Relaxed structures: C2/c CaGa4O7(100) on P63/mmc MoS2(0001)

1 cell of CaGa4O7(100) on 6 of MoS2(0001), with [001] along [1-100]; the film is strained by +4.5% and −2.1% in the plane and −1.1% along its normal. The learned potential PET-MAD placed the film on the substrate, for up to three pairs of terminations. DFT then relaxed up to 6 Å on each side of the interface, with the rest of the substrate held and the rest of the film rigid, and the same atoms of each slab alone.

The interface (6 Ca, 24 Ga, 24 Mo, 42 O and 48 S atoms), relaxed in r2SCAN+rVV10:
144
Lattice="0 5.4989 0 -9.5243 0 0 0 0 56" pbc="T T F"
S -7.938 0.918 7.524
S -4.763 0.918 7.524
S -1.589 0.918 7.524
S -6.351 3.667 7.524
S -3.176 3.667 7.524
S -0.001 3.667 7.524
Mo -6.352 1.833 9.079
Mo -3.177 1.833 9.079
Mo -0.002 1.833 9.079
Mo -7.939 4.583 9.079
Mo -4.764 4.583 9.079
Mo -1.59 4.583 9.079
S -7.939 0.918 10.635
S -4.764 0.918 10.635
S -1.589 0.918 10.635
S -6.352 3.668 10.635
S -3.177 3.668 10.635
S -0.002 3.668 10.635
S -6.349 1.833 13.685
S -3.175 1.833 13.685
S 0 1.833 13.685
S -7.937 4.582 13.685
S -4.762 4.582 13.685
S -1.587 4.582 13.685
Mo -7.937 0.916 15.241
Mo -4.762 0.916 15.241
Mo -1.587 0.916 15.241
Mo -6.349 3.666 15.241
Mo -3.175 3.666 15.241
Mo 0 3.666 15.241
S -6.349 1.833 16.796
S -3.175 1.833 16.796
S 0 1.833 16.796
S -7.937 4.582 16.796
S -4.762 4.582 16.796
S -1.587 4.582 16.796
S -7.937 0.916 19.886
S -4.762 0.916 19.886
S -1.587 0.916 19.886
S -6.349 3.666 19.886
S -3.175 3.666 19.886
S 0 3.666 19.886
Mo -6.349 1.833 21.442
Mo -3.175 1.833 21.442
Mo 0 1.833 21.442
Mo -7.937 4.582 21.442
Mo -4.762 4.582 21.442
Mo -1.587 4.582 21.442
S -7.937 0.916 22.997
S -4.762 0.916 22.997
S -1.587 0.916 22.997
S -6.349 3.666 22.997
S -3.175 3.666 22.997
S 0 3.666 22.997
S -9.522 1.83 26.072
S -6.347 1.838 26.137
S -3.202 1.831 26.094
S -7.924 4.58 26.093
S -4.78 4.587 26.137
S -1.605 4.579 26.072
Mo -1.598 0.923 27.625
Mo -0.005 3.672 27.625
Mo -7.957 0.903 27.654
Mo -4.755 0.922 27.69
Mo -6.373 3.672 27.69
Mo -3.17 3.652 27.654
S -6.383 1.818 29.23
S -3.146 1.832 29.224
S -0.019 1.847 29.166
S -7.981 4.581 29.224
S -4.744 4.567 29.23
S -1.583 4.597 29.166
O -0.115 0.186 31.436
O -1.49 2.937 31.432
Ga -6.475 1.668 31.841
Ga -4.661 4.418 31.838
O -4.953 2.649 32.098
O -6.184 5.397 32.096
Ga -0.259 1.83 32.181
Ga -1.352 4.58 32.18
O -8.007 2.468 32.27
O -3.128 5.218 32.266
Ca -3.451 1.533 33.664
Ca -7.69 4.286 33.664
O -1.137 1.7 33.832
O -0.481 4.452 33.834
O -4.976 0.321 34.993
O -6.17 3.069 35
O -7.926 0.554 35.083
O -3.218 3.306 35.075
Ga -0.185 0.945 35.208
Ga -1.436 3.697 35.207
Ga -6.38 1.354 35.641
Ga -4.764 4.107 35.634
O -0.218 2.631 36.123
O -1.401 5.378 36.131
O -6.14 1.407 37.511
O -5 4.168 37.502
Ga -1.627 0.031 37.965
Ga -9.514 2.789 37.953
Ga -4.933 0.304 38.422
Ga -6.203 3.06 38.412
O -3.192 0.819 38.518
O -0.213 1.069 38.542
O -7.944 3.572 38.499
O -1.419 3.804 38.541
O -5.254 2.623 39.933
Ca -2.82 2.602 39.937
O -5.897 5.342 39.929
Ca -8.326 5.354 39.924
O -1.414 1.392 41.326
O -7.958 1.641 41.34
O -0.205 4.154 41.321
Ga -6.215 2.15 41.438
O -3.204 4.389 41.356
Ga -4.947 4.893 41.447
Ga -9.52 2.429 41.898
Ga -1.635 5.169 41.907
O -5.011 1.046 42.35
O -6.146 3.786 42.361
O -0.238 2.522 43.761
O -1.378 5.26 43.77
Ga -4.772 1.079 44.22
Ga -6.365 3.823 44.231
Ga -1.423 1.451 44.719
Ga -0.182 4.202 44.729
O -3.219 1.844 44.802
O -7.911 4.591 44.82
O -6.179 2.106 44.879
O -4.952 4.858 44.865
O -0.524 0.594 46.065
O -1.076 3.339 46.076
Ca -7.788 0.897 46.198
Ca -3.335 3.663 46.165
O -7.989 2.706 47.589
O -3.115 5.458 47.578
Ga -4.646 0.799 47.737
O -4.923 2.574 47.662
Ga -6.457 3.547 47.739
O -6.178 5.322 47.676
Ga -1.31 0.561 47.817
Ga -0.271 3.308 47.822
O -1.485 2.19 48.524
O -0.074 4.948 48.495

The strained slab of C2/c CaGa4O7(100) alone (6 Ca, 24 Ga and 42 O atoms), relaxed in r2SCAN+rVV10:
72
Lattice="0 5.4989 0 -9.5243 0 0 0 0 30.24" pbc="T T F"
O -0.121 0.205 6.543
O -1.527 2.952 6.55
Ga -0.304 1.836 7.243
Ga -1.339 4.587 7.241
Ga -6.491 1.581 7.378
O -4.955 2.555 7.379
Ga -4.677 4.332 7.376
O -6.215 5.303 7.38
O -8.021 2.435 7.482
O -3.146 5.186 7.477
Ca -3.355 1.486 8.869
Ca -7.809 4.229 8.881
O -1.102 1.804 8.99
O -0.538 4.557 8.988
O -4.983 0.289 10.139
O -6.181 3.037 10.148
O -7.931 0.552 10.231
O -3.232 3.303 10.224
Ga -0.209 0.927 10.331
Ga -1.43 3.678 10.329
Ga -6.385 1.323 10.814
Ga -4.776 4.076 10.806
O -0.205 2.627 11.278
O -1.427 5.372 11.286
O -6.148 1.382 12.673
O -5.008 4.143 12.664
Ga -1.635 0.006 13.127
Ga -9.522 2.764 13.115
Ga -4.941 0.279 13.584
Ga -6.211 3.035 13.574
O -3.2 0.794 13.68
O -0.221 1.044 13.704
O -7.952 3.546 13.661
O -1.427 3.779 13.703
O -5.262 2.598 15.095
Ca -2.828 2.577 15.099
Ca -8.334 5.329 15.086
O -5.905 5.317 15.091
O -1.422 1.367 16.488
O -7.966 1.615 16.502
O -0.213 4.129 16.483
O -3.212 4.364 16.518
Ga -6.223 2.125 16.6
Ga -4.955 4.867 16.609
Ga -0.003 2.404 17.06
Ga -1.643 5.144 17.069
O -5.019 1.021 17.512
O -6.154 3.761 17.523
O -0.246 2.497 18.922
O -1.386 5.234 18.932
Ga -4.779 1.054 19.382
Ga -6.373 3.798 19.393
Ga -1.431 1.426 19.881
Ga -0.19 4.177 19.891
O -3.227 1.819 19.964
O -6.187 2.081 20.041
O -7.919 4.566 19.982
O -4.96 4.833 20.027
O -0.532 0.569 21.227
O -1.084 3.314 21.238
Ca -3.343 3.638 21.327
Ca -7.796 0.872 21.36
O -3.123 5.433 22.739
O -4.931 2.549 22.824
O -7.997 2.68 22.751
O -6.186 5.296 22.838
Ga -4.654 0.774 22.899
Ga -6.465 3.522 22.901
Ga -1.318 0.536 22.979
Ga -0.279 3.283 22.983
O -1.493 2.165 23.686
O -0.082 4.923 23.657

The interface (6 Ca, 24 Ga, 24 Mo, 42 O and 48 S atoms), relaxed in r2SCAN+rVV10:
144
Lattice="0 5.4989 0 -9.5243 0 0 0 0 56" pbc="T T F"
S -7.938 0.918 7.053
S -4.763 0.918 7.053
S -1.589 0.918 7.053
S -6.351 3.667 7.053
S -3.176 3.667 7.053
S -0.001 3.667 7.053
Mo -6.352 1.833 8.608
Mo -3.177 1.833 8.608
Mo -0.002 1.833 8.608
Mo -7.939 4.583 8.608
Mo -4.764 4.583 8.608
Mo -1.59 4.583 8.608
S -7.939 0.918 10.164
S -4.764 0.918 10.164
S -1.589 0.918 10.164
S -6.352 3.668 10.164
S -3.177 3.668 10.164
S -0.002 3.668 10.164
S -6.349 1.833 13.214
S -3.175 1.833 13.214
S 0 1.833 13.214
S -7.937 4.582 13.214
S -4.762 4.582 13.214
S -1.587 4.582 13.214
Mo -7.937 0.916 14.77
Mo -4.762 0.916 14.77
Mo -1.587 0.916 14.77
Mo -6.349 3.666 14.77
Mo -3.175 3.666 14.77
Mo 0 3.666 14.77
S -6.349 1.833 16.325
S -3.175 1.833 16.325
S 0 1.833 16.325
S -7.937 4.582 16.325
S -4.762 4.582 16.325
S -1.587 4.582 16.325
S -7.937 0.916 19.415
S -4.762 0.916 19.415
S -1.587 0.916 19.415
S -6.349 3.666 19.415
S -3.175 3.666 19.415
S 0 3.666 19.415
Mo -6.349 1.833 20.971
Mo -3.175 1.833 20.971
Mo 0 1.833 20.971
Mo -7.937 4.582 20.971
Mo -4.762 4.582 20.971
Mo -1.587 4.582 20.971
S -7.937 0.916 22.526
S -4.762 0.916 22.526
S -1.587 0.916 22.526
S -6.349 3.666 22.526
S -3.175 3.666 22.526
S 0 3.666 22.526
S -6.354 1.84 25.608
S -9.515 1.857 25.626
S -3.169 1.855 25.608
S -7.942 4.602 25.616
S -4.767 4.602 25.596
S -1.574 4.612 25.616
Mo -7.929 0.927 27.18
Mo -4.764 0.929 27.162
Mo -1.582 0.944 27.171
Mo -9.517 3.692 27.183
Mo -6.351 3.676 27.155
Mo -3.177 3.7 27.151
S -6.336 1.847 28.724
S -9.513 1.856 28.732
S -3.184 1.881 28.7
S -7.92 4.592 28.739
S -4.775 4.592 28.706
S -1.595 4.606 28.735
O -4.016 0.461 31.133
Ca -1.757 1.17 31.315
O -9.119 0.085 31.69
O -6.761 2.196 31.948
O -0.282 2.635 32.051
Ga -5.162 1.478 32.211
Ga -3.82 4.601 32.443
Ga -8.355 1.552 32.478
Ga -0.385 4.306 32.697
O -2.083 4.984 32.751
O -3.885 2.77 32.9
O -5.247 5.442 33.308
O -8.506 1.323 34.387
O -9.39 4.066 34.459
Ga -3.47 2.739 34.837
Ga -5.155 0.003 35.138
O -1.896 1.962 35.371
Ga -0.134 2.449 35.355
Ga -8.39 5.263 35.424
O -4.861 1.759 35.535
O -3.673 4.449 35.473
O -6.689 4.802 35.793
Ca -2.304 0.145 36.899
O -9.4 0.157 36.904
O -8.757 2.876 36.908
Ca -6.323 2.897 36.912
O -6.707 1.11 38.331
O -3.708 1.345 38.296
O -1.937 3.858 38.315
O -4.917 4.107 38.3
Ga -8.449 0.606 38.422
Ga -0.194 3.349 38.413
Ga -5.138 0.33 38.882
Ga -3.498 3.07 38.873
O -0.124 1.713 39.336
O -8.514 4.453 39.325
O -4.88 0.239 40.745
O -3.741 2.977 40.735
Ga -0.368 1.616 41.198
Ga -8.255 4.357 41.187
Ga -4.944 4.085 41.645
Ga -3.673 1.342 41.656
O -6.685 3.574 41.732
O -8.478 0.577 41.775
O -1.932 0.827 41.751
O -0.159 3.341 41.775
Ca -7.066 1.792 43.158
O -4.637 1.803 43.163
O -3.995 4.523 43.167
Ca -1.56 4.543 43.17
O -6.706 5.366 44.267
O -0.172 0.27 44.574
O -8.529 2.948 44.563
Ga -5.014 4.888 44.649
Ga -3.733 2.211 44.719
O -1.978 2.734 44.747
Ga -8.241 4.704 44.966
Ga -0.391 1.957 45.254
O -4.001 0.586 45.593
O -4.893 3.327 45.678
O -8.13 4.812 46.793
O -0.018 2.002 47.227
O -1.709 5.249 47.205
Ga -3.446 0.33 47.34
Ga -5.024 3.09 47.603
Ga -0.01 0.158 47.688
Ga -8.199 3.289 47.915
O -3.594 1.977 48.013
O -6.637 2.496 48.11
O -4.139 4.507 48.336
Ca -1.968 3.408 48.439
O -9.362 4.288 48.979

The strained slab of C2/c CaGa4O7(100) alone (6 Ca, 24 Ga and 42 O atoms), relaxed in r2SCAN+rVV10:
72
Lattice="0 5.4989 0 -9.5243 0 0 0 0 32" pbc="T T F"
O -4.026 0.414 7.06
Ca -1.888 1.287 7.554
O -9.245 0.183 7.696
O -6.757 2.194 7.927
O -0.282 2.718 8.027
Ga -5.19 1.414 8.126
Ga -8.374 1.607 8.434
Ga -3.851 4.553 8.366
Ga -0.421 4.367 8.7
O -3.851 2.706 8.811
O -2.151 4.968 8.824
O -5.263 5.392 9.249
O -8.505 1.361 10.354
O -9.394 4.105 10.445
Ga -3.473 2.743 10.784
Ga -5.154 5.497 11.078
O -1.892 1.966 11.297
Ga -0.133 2.48 11.319
Ga -8.382 5.303 11.388
O -4.864 1.758 11.47
O -3.69 4.435 11.455
O -6.688 4.823 11.762
O -9.399 0.169 12.869
Ca -2.303 0.157 12.864
O -8.756 2.888 12.873
Ca -6.322 2.909 12.877
O -6.706 1.122 14.295
O -3.707 1.357 14.261
O -1.936 3.871 14.28
O -4.916 4.119 14.265
Ga -8.449 0.619 14.387
Ga -0.193 3.361 14.378
Ga -5.137 0.342 14.847
Ga -3.497 3.082 14.838
O -0.123 1.725 15.301
O -8.513 4.465 15.29
O -4.88 0.252 16.709
O -3.74 2.989 16.7
Ga -0.367 1.628 17.163
Ga -8.254 4.369 17.151
Ga -3.673 1.355 17.621
Ga -4.943 4.097 17.61
O -8.477 0.59 17.74
O -1.931 0.839 17.716
O -0.158 3.353 17.74
O -6.684 3.586 17.697
Ca -7.065 1.804 19.122
O -4.637 1.816 19.128
O -3.994 4.535 19.132
Ca -1.56 4.556 19.135
O -6.705 5.378 20.232
O -0.171 0.282 20.538
O -8.528 2.96 20.528
Ga -5.013 4.9 20.614
Ga -3.732 2.223 20.684
O -1.977 2.746 20.712
Ga -8.24 4.716 20.931
Ga -0.39 1.969 21.219
O -4 0.598 21.558
O -4.892 3.34 21.642
O -8.129 4.824 22.758
O -0.018 2.014 23.192
O -1.708 5.261 23.169
Ga -3.445 0.342 23.305
Ga -5.023 3.102 23.568
Ga -0.01 0.17 23.652
Ga -8.198 3.301 23.88
O -3.593 1.989 23.978
O -6.636 2.508 24.075
O -4.138 4.519 24.301
Ca -1.967 3.421 24.404
O -9.362 4.3 24.944

The interface (6 Ca, 24 Ga, 24 Mo, 42 O and 48 S atoms), relaxed in r2SCAN+rVV10:
144
Lattice="0 5.4989 0 -9.5243 0 0 0 0 56" pbc="T T F"
S -7.938 0.918 7.417
S -4.763 0.918 7.417
S -1.589 0.918 7.417
S -6.351 3.667 7.417
S -3.176 3.667 7.417
S -0.001 3.667 7.417
Mo -6.352 1.833 8.973
Mo -3.177 1.833 8.973
Mo -0.002 1.833 8.973
Mo -7.939 4.583 8.973
Mo -4.764 4.583 8.973
Mo -1.59 4.583 8.973
S -7.939 0.918 10.529
S -4.764 0.918 10.529
S -1.589 0.918 10.529
S -6.352 3.668 10.529
S -3.177 3.668 10.529
S -0.002 3.668 10.529
S -6.349 1.833 13.578
S -3.175 1.833 13.578
S 0 1.833 13.578
S -7.937 4.582 13.578
S -4.762 4.582 13.578
S -1.587 4.582 13.578
Mo -7.937 0.916 15.134
Mo -4.762 0.916 15.134
Mo -1.587 0.916 15.134
Mo -6.349 3.666 15.134
Mo -3.175 3.666 15.134
Mo 0 3.666 15.134
S -6.349 1.833 16.69
S -3.175 1.833 16.69
S 0 1.833 16.69
S -7.937 4.582 16.69
S -4.762 4.582 16.69
S -1.587 4.582 16.69
S -7.937 0.916 19.78
S -4.762 0.916 19.78
S -1.587 0.916 19.78
S -6.349 3.666 19.78
S -3.175 3.666 19.78
S 0 3.666 19.78
Mo -6.349 1.833 21.335
Mo -3.175 1.833 21.335
Mo 0 1.833 21.335
Mo -7.937 4.582 21.335
Mo -4.762 4.582 21.335
Mo -1.587 4.582 21.335
S -7.937 0.916 22.891
S -4.762 0.916 22.891
S -1.587 0.916 22.891
S -6.349 3.666 22.891
S -3.175 3.666 22.891
S 0 3.666 22.891
S -6.344 1.827 25.937
S -7.936 4.577 25.937
S -3.168 1.832 25.955
S -0.001 1.828 25.96
S -4.755 4.577 25.96
S -1.588 4.582 25.955
Mo -7.92 0.904 27.498
Mo -4.761 0.924 27.502
Mo -1.593 0.908 27.515
Mo -9.519 3.674 27.502
Mo -6.36 3.653 27.498
Mo -3.162 3.657 27.515
S -9.509 1.83 29.049
S -4.771 4.579 29.049
S -6.348 1.83 29.053
S -3.178 1.828 29.074
S -7.931 4.579 29.053
S -1.578 4.577 29.074
O -7.379 0.527 31.548
O -6.908 3.275 31.549
Ca -9.337 1.584 32.029
Ca -4.951 4.332 32.031
O -1.783 2.469 32.627
O -2.983 5.22 32.631
Ga -6.53 1.73 32.662
Ga -7.759 4.48 32.659
O -4.737 2.178 32.774
O -0.027 4.927 32.764
Ga -3.159 1.433 33.266
Ga -1.604 4.182 33.26
O -7.956 2.564 33.706
O -6.335 5.313 33.705
O -2.885 1.236 35.106
O -1.871 3.985 35.099
Ga -7.976 2.612 35.561
Ga -6.311 5.361 35.559
Ga -1.732 2.364 36.048
Ga -3.025 5.107 36.045
O -6.529 1.599 36.12
O -7.756 4.349 36.124
O -0.009 1.846 36.185
O -4.75 4.596 36.175
O -2.058 0.012 37.549
Ca -5.129 2.779 37.539
O -2.7 2.791 37.545
Ca -9.148 0.032 37.552
O -7.742 1.242 38.941
O -6.533 3.979 38.936
O -4.761 0.994 38.955
O -0.008 3.744 38.971
Ga -3.019 0.484 39.054
Ga -1.75 3.241 39.062
Ga -6.323 0.206 39.514
Ga -7.962 2.965 39.522
O -1.815 1.588 39.965
O -2.949 4.347 39.977
O -6.566 0.113 41.376
O -7.705 2.874 41.385
Ga -1.555 1.492 41.827
Ga -3.193 4.25 41.839
Ga -7.768 1.22 42.286
Ga -6.498 3.977 42.296
O -2.984 0.477 42.415
O -9.51 0.709 42.373
O -1.778 3.212 42.416
O -4.757 3.462 42.392
O -6.82 1.658 43.807
Ca -4.385 1.679 43.811
O -7.462 4.438 43.803
Ca -0.367 4.426 43.798
O -9.497 2.598 45.141
O -1.781 0.083 45.226
O -4.807 5.347 45.16
Ga -7.749 1.998 45.374
Ga -6.557 4.759 45.393
O -3.084 2.785 45.573
Ga -1.449 1.814 45.761
Ga -3.276 4.661 45.782
O -7.813 0.344 46.199
O -6.518 3.092 46.177
O -1.784 1.644 47.627
O -2.885 4.453 47.641
Ga -3.357 2.632 47.713
Ga -1.4 5.407 48.095
Ga -7.798 0.235 48.201
Ga -6.434 2.97 48.163
O -4.828 2.097 48.407
O -7.872 1.982 48.527
O -6.357 4.725 48.463
O -9.392 4.858 48.595

The strained slab of C2/c CaGa4O7(100) alone (6 Ca, 24 Ga and 42 O atoms), relaxed in r2SCAN+rVV10:
72
Lattice="0 5.4989 0 -9.5243 0 0 0 0 30.24" pbc="T T F"
O -7.381 0.53 6.59
O -6.907 3.277 6.592
Ca -9.306 1.59 7.087
Ca -4.981 4.336 7.093
Ga -6.531 1.739 7.692
O -1.778 2.462 7.662
Ga -7.759 4.49 7.688
O -2.987 5.212 7.666
O -4.731 2.176 7.817
O -0.035 4.926 7.807
Ga -3.155 1.426 8.318
Ga -1.608 4.175 8.312
O -7.962 2.545 8.758
O -6.331 5.295 8.756
O -1.879 3.971 10.147
O -2.877 1.223 10.153
Ga -7.974 2.602 10.611
Ga -6.313 5.351 10.609
Ga -1.731 2.353 11.104
Ga -3.026 5.097 11.101
O -6.528 1.588 11.172
O -0.009 1.839 11.239
O -7.757 4.338 11.175
O -4.75 4.588 11.228
Ca -9.148 0.023 12.605
O -2.058 0.003 12.602
Ca -5.129 2.77 12.593
O -2.7 2.782 12.598
O -4.762 0.985 14.008
O -7.742 1.233 13.994
O -0.008 3.735 14.024
O -6.533 3.97 13.99
Ga -3.019 0.475 14.107
Ga -1.75 3.231 14.116
Ga -6.323 0.197 14.567
Ga -7.963 2.955 14.576
O -1.815 1.579 15.019
O -2.95 4.338 15.03
O -6.566 0.103 16.429
O -7.706 2.864 16.438
Ga -1.556 1.483 16.88
Ga -3.193 4.241 16.892
Ga -7.769 1.211 17.339
Ga -6.499 3.967 17.35
O -9.51 0.7 17.426
O -4.758 3.452 17.445
O -2.984 0.468 17.469
O -1.778 3.202 17.469
O -6.82 1.649 18.861
Ca -4.386 1.67 18.864
O -7.463 4.429 18.857
Ca -0.367 4.417 18.851
O -9.497 2.589 20.195
O -4.807 5.338 20.214
O -1.781 0.074 20.279
Ga -7.749 1.988 20.427
Ga -6.557 4.75 20.446
O -3.084 2.776 20.627
Ga -1.45 1.804 20.814
Ga -3.276 4.651 20.836
O -6.518 3.082 21.231
O -7.813 0.335 21.252
O -1.784 1.635 22.681
O -2.885 4.444 22.695
Ga -3.357 2.623 22.766
Ga -1.4 5.398 23.149
Ga -6.434 2.961 23.216
Ga -7.798 0.226 23.254
O -4.828 2.087 23.46
O -6.357 4.716 23.516
O -7.872 1.972 23.581
O -9.392 4.849 23.649
